Relaxed structures from a DFT study of these cases:
- solid C15H30N3O6Sb (SMILES CCN(CC)C(=O)[O][Sb]([O]C(=O)N(CC)CC)[O]C(=O)N(CC)CC); molecular crystal, 2 formula units per primitive cell
- gaseous C15H30N3O6Sb (SMILES CCN(CC)C(=O)[O][Sb]([O]C(=O)N(CC)CC)[O]C(=O)N(CC)CC); 2 formula units per primitive cell

They can include metastable forms, forms that only their symmetry keeps from distorting, and reference structures, such as a clean host or a free molecule. Many lattices were held, and may come from another functional.

The crystal (C15H30N3O6Sb), relaxed in rev-vdW-DF2 with the lattice free:
{"group": "R-3", "cell": {"a": 14.421, "c": 16.459}, "sites": [["C", "18f", 0.0238, 0.8353, 0.2087], ["C", "18f", 0.0267, 0.4249, 0.3565], ["C", "18f", 0.0286, 0.2899, 0.4525], ["C", "18f", 0.0539, 0.2176, 0.4005], ["C", "18f", 0.0558, 0.5476, 0.6114], ["H", "18f", 0.0118, 0.6459, 0.6833], ["H", "18f", 0.0129, 0.1353, 0.4251], ["H", "18f", 0.0155, 0.6081, 0.2116], ["H", "18f", 0.016, 0.4724, 0.5764], ["H", "18f", 0.0271, 0.2126, 0.3372], ["H", "18f", 0.04, 0.4301, 0.1817], ["H", "18f", 0.0549, 0.8345, 0.9045], ["H", "18f", 0.0698, 0.2449, 0.654], ["H", "18f", 0.086, 0.5599, 0.067], ["H", "18f", 0.1002, 0.5387, 0.6623], ["N", "18f", 0.013, 0.7466, 0.2446], ["O", "18f", 0.0384, 0.1274, 0.7639], ["O", "18f", 0.0883, 0.8836, 0.1506], ["Sb", "6c", 0, 0, 0.1562]]}

A free molecule (15 C, 30 H, 3 N, 6 O and 1 Sb atoms), relaxed in rev-vdW-DF2:
55
pbc="F F F"
H 1.206 -5.314 -3.333
H 0.471 -5.171 -1.716
H 0.248 -3.866 -2.915
H 3.317 -3.69 2.138
H 3.579 -2.212 1.172
H 4.123 -3.797 0.552
H -4.907 3.747 -1.638
H -4.944 2.227 -0.709
H -3.509 3.286 -0.628
H -3.937 -2.091 -3.051
H -2.361 -1.341 -3.421
H -3.869 -0.615 -4.046
H 3.95 1.787 4.691
H 2.334 1.05 4.833
H 3.365 0.673 3.424
H -1.696 3.731 3.52
H -0.921 3.816 1.915
H -0.116 4.534 3.338
H 2.688 -3.335 -2.842
H 2.962 -4.64 -1.663
H 1.19 -2.939 1.016
H 1.691 -4.534 0.419
H -3.01 2.854 -3.037
H -4.443 1.808 -3.172
H -3.045 -0.81 -1.074
H -4.566 -0.101 -1.653
H 3.208 3.036 2.631
H 2.196 3.465 4.03
H -0.657 1.525 2.885
H 0.127 2.202 4.328
O 1.643 -1.218 -2.387
O -0.95 2.291 -1.931
O 2.504 1.758 0.719
O 1.439 -0.882 -0.176
O -0.867 0.098 -1.455
O 0.271 1.53 0.683
C 1.677 -1.682 -1.208
C -1.546 1.178 -1.822
C 1.392 1.851 1.318
N 1.948 -2.978 -0.931
N -2.868 1.02 -2.065
N 1.273 2.271 2.598
Sb 1.05 0.929 -1.182
C 0.961 -4.607 -2.525
C 3.329 -3.281 1.115
C -4.296 2.899 -1.292
C -3.415 -1.132 -3.186
C 3.064 1.468 4.121
C -0.732 3.69 2.991
C 2.223 -3.906 -2.026
C 1.968 -3.468 0.448
C -3.667 2.172 -2.479
C -3.513 -0.286 -1.918
C 2.472 2.645 3.347
C -0.035 2.355 3.249
